Relaxed structures: I-42d ZnGeP2(110) on F-43m GaSb(110)

2 cells of ZnGeP2(110) on 3 of GaSb(110), with [1-10] along [1-1-2]; the film is strained by −0.9% and −2.6% in the plane and +0.9% along its normal. The learned potential PET-MAD placed the film on the substrate, for up to three pairs of terminations. DFT then relaxed up to 6 Å on each side of the interface, with the rest of the substrate held and the rest of the film rigid, and the same atoms of each slab alone.

The interface (33 Ga, 24 Ge, 48 P, 33 Sb and 24 Zn atoms), relaxed in r2SCAN+rVV10:
162
Lattice="4.3202 6.1097 0 -8.6404 6.1097 0 0 0 60.48" pbc="T T F"
Sb -2.166 1.736 7.399
Sb -6.486 7.846 7.399
Sb -2.166 7.846 7.399
Ga -0.007 0.458 8.179
Ga -4.328 6.568 8.179
Ga -0.007 6.568 8.179
Ga -2.155 3.026 9.736
Ga -6.476 9.136 9.736
Ga -2.156 9.136 9.736
Sb -4.317 4.568 9.864
Sb 0.003 4.568 9.864
Sb -4.317 10.677 9.864
Ga 0.003 0.015 12.007
Sb -2.157 1.552 11.971
Ga -4.317 6.124 12.007
Ga 0.003 6.124 12.007
Sb -6.477 7.662 11.971
Sb -2.157 7.662 11.971
Ga -2.16 3.055 14.153
Ga 2.16 3.055 14.153
Sb -4.32 4.582 14.153
Sb 0 4.582 14.153
Ga -2.16 9.165 14.153
Sb -4.32 10.692 14.153
Ga 0 0 16.313
Sb -2.16 1.527 16.313
Ga -4.32 6.11 16.313
Ga 0 6.11 16.313
Sb -6.48 7.637 16.313
Sb -2.16 7.637 16.313
Ga -2.16 3.055 18.473
Ga 2.16 3.055 18.473
Sb -4.32 4.582 18.473
Sb 0 4.582 18.473
Ga -2.16 9.165 18.473
Sb -4.32 10.692 18.473
Ga 0 0 20.633
Sb -2.16 1.527 20.633
Ga -4.32 6.11 20.633
Ga 0 6.11 20.633
Sb -6.48 7.637 20.633
Sb -2.16 7.637 20.633
Ga -2.16 3.055 22.794
Ga 2.16 3.055 22.794
Sb -4.32 4.582 22.794
Sb 0 4.582 22.794
Ga -2.16 9.165 22.794
Sb -4.32 10.692 22.794
Ga -0.032 0.046 24.876
Ga -4.318 6.082 24.949
Sb -6.48 7.599 24.887
Sb -2.156 7.6 24.926
Sb -2.149 1.589 25.017
Ga 0.033 6.107 25.026
Sb -4.392 10.662 26.926
Sb -4.338 4.489 27.045
Ga -6.494 9.099 27.009
Ga -2.235 9.22 26.988
Ga -2.079 3.133 27.214
Sb 0.102 4.615 27.277
Sb -2.18 7.448 28.902
Ga -4.305 12.195 28.997
Ga -4.42 6.038 29.132
Sb -6.466 7.611 29.127
Sb -2.21 1.655 29.465
Ga 0.057 5.685 29.801
P -4.139 4.949 31.271
Zn 1.634 2.545 31.426
Ge 3.933 5.676 31.366
P -2.179 7.981 31.357
P -0.626 1.879 31.495
P 1.726 4.852 31.48
Ge -1.899 5.672 31.531
Zn -0.033 8.766 31.555
Ge -5.548 5.629 33.175
P -5.678 7.943 33.248
Zn -3.48 8.717 33.218
P -3.451 11.022 33.203
Zn -1.317 2.632 33.549
Ge 0.875 5.606 33.495
P 0.876 7.923 33.515
P -1.289 4.921 33.595
P -4.618 4.902 35.214
Zn -4.412 11.717 35.247
P 2.035 4.866 35.333
P -2.453 7.997 35.275
Ge -6.629 8.673 35.281
Ge -0.265 8.709 35.336
P -0.16 1.81 35.356
Zn -2.455 5.699 35.412
Ge -1.275 2.588 37.246
Zn -5.596 5.639 37.247
Zn 0.884 5.639 37.247
P -5.61 7.956 37.231
P 0.871 7.956 37.231
Ge -3.435 8.697 37.246
P -1.307 4.883 37.261
P -3.467 10.993 37.261
P -0.225 1.828 39.169
P -4.531 4.902 39.2
P 1.949 4.902 39.2
Ge -2.356 5.642 39.183
P -2.385 7.938 39.169
Zn -6.676 8.695 39.183
Zn -0.195 8.695 39.183
Ge -4.516 11.751 39.183
Zn -1.276 2.584 41.122
P -1.29 4.901 41.106
Ge -5.595 5.642 41.121
Ge 0.885 5.642 41.121
P -5.627 7.938 41.136
P 0.853 7.938 41.136
Zn -3.436 8.694 41.122
P -3.45 11.011 41.106
P -4.545 4.883 43.044
P 1.935 4.883 43.044
P -0.211 1.847 43.075
Zn -2.355 5.64 43.058
P -2.371 7.957 43.075
Ge -6.676 8.697 43.058
Ge -0.195 8.697 43.058
Zn -4.515 11.75 43.058
Ge -1.275 2.588 44.996
P -1.307 4.883 45.011
Zn -5.596 5.639 44.997
Zn 0.884 5.639 44.997
P -5.61 7.956 44.981
P 0.871 7.956 44.981
Ge -3.435 8.697 44.996
P -3.467 10.993 45.011
P -0.225 1.828 46.919
P -4.531 4.902 46.95
P 1.949 4.902 46.95
Ge -2.356 5.642 46.933
P -2.385 7.938 46.919
Zn -6.676 8.695 46.933
Zn -0.195 8.695 46.933
Ge -4.516 11.751 46.933
Zn -1.296 2.584 48.85
Zn -3.456 8.694 48.85
P -1.296 4.91 48.88
Ge -5.592 5.654 48.859
Ge 0.888 5.654 48.859
P -5.652 7.952 48.886
P 0.828 7.952 48.886
P -3.456 11.02 48.88
P -0.251 1.82 50.822
P -4.525 4.893 50.767
P 1.956 4.893 50.767
P -2.411 7.929 50.822
Ge -6.721 8.698 50.835
Ge -0.24 8.698 50.835
Zn -2.303 5.599 50.941
Zn -4.463 11.709 50.941
Ge -1.562 2.904 52.367
Zn -5.929 5.784 52.363
Zn 0.552 5.784 52.363
Ge -3.722 9.013 52.367
P -5.748 8.072 52.852
P 0.733 8.072 52.852
P -1.446 4.972 53.11
P -3.606 11.082 53.11

The strained slab of I-42d ZnGeP2(110) alone (24 Ge, 48 P and 24 Zn atoms), relaxed in r2SCAN+rVV10:
96
Lattice="4.3202 6.1097 0 -8.6404 6.1097 0 0 0 35.84" pbc="T T F"
P -0.356 1.922 6.894
P -2.516 8.032 6.894
P -4.661 5.028 7.15
P 1.82 5.028 7.15
Zn 1.635 2.752 7.659
Ge -2.637 5.973 7.658
Ge 3.843 5.973 7.658
Zn -0.525 8.861 7.659
Zn -1.217 2.518 9.071
Zn -3.377 8.627 9.072
P -1.326 4.855 9.175
Ge -5.635 5.644 9.168
Ge 0.845 5.644 9.168
P -5.601 7.949 9.237
P 0.879 7.949 9.237
P -3.486 10.964 9.175
P -0.207 1.847 11.126
P -4.571 4.896 11.114
P 1.91 4.896 11.114
P -2.367 7.957 11.126
Zn -2.374 5.628 11.155
Ge -6.667 8.707 11.155
Ge -0.187 8.707 11.155
Zn -4.534 11.738 11.155
Ge -1.271 2.582 13.077
P -1.303 4.878 13.092
Zn -5.593 5.633 13.077
Zn 0.888 5.633 13.077
P -5.606 7.95 13.061
P 0.874 7.95 13.061
Ge -3.431 8.691 13.077
P -3.463 10.987 13.092
P -0.221 1.822 14.999
P -4.527 4.896 15.03
P 1.953 4.896 15.03
Ge -2.352 5.636 15.014
P -2.381 7.932 14.999
Zn -6.672 8.689 15.013
Zn -0.191 8.689 15.013
Ge -4.512 11.746 15.014
P -1.286 4.895 16.936
P -3.446 11.005 16.936
Zn -1.272 2.579 16.952
Ge -5.591 5.637 16.952
Ge 0.889 5.637 16.952
P -5.623 7.933 16.967
P 0.857 7.933 16.967
Zn -3.433 8.688 16.952
P -0.207 1.841 18.905
P -4.541 4.877 18.874
P 1.939 4.877 18.874
Zn -2.352 5.634 18.888
P -2.367 7.951 18.905
Ge -6.672 8.691 18.889
Ge -0.192 8.691 18.889
Zn -4.512 11.744 18.888
Ge -1.271 2.582 20.827
P -1.303 4.878 20.842
Zn -5.593 5.633 20.827
Zn 0.888 5.633 20.827
P -5.606 7.95 20.811
P 0.874 7.95 20.811
Ge -3.431 8.691 20.827
P -3.463 10.987 20.842
P -0.221 1.822 22.749
P -2.381 7.932 22.749
P -4.527 4.896 22.78
P 1.953 4.896 22.78
Ge -2.352 5.636 22.764
Zn -6.672 8.689 22.763
Zn -0.191 8.689 22.763
Ge -4.512 11.746 22.764
Zn -1.292 2.578 24.68
P -1.292 4.905 24.711
Ge -5.588 5.648 24.69
Ge 0.892 5.648 24.69
P -5.648 7.946 24.716
P 0.832 7.946 24.716
Zn -3.452 8.688 24.68
P -3.453 11.014 24.711
P -4.521 4.887 26.597
P 1.959 4.887 26.597
P -0.248 1.814 26.653
P -2.408 7.924 26.653
Ge -6.717 8.692 26.665
Ge -0.237 8.692 26.665
Zn -2.299 5.593 26.771
Zn -4.459 11.703 26.771
Ge -1.558 2.898 28.198
Zn -5.925 5.779 28.193
Zn 0.555 5.779 28.193
Ge -3.719 9.008 28.198
P -5.744 8.066 28.683
P 0.736 8.066 28.683
P -1.442 4.966 28.941
P -3.602 11.076 28.941
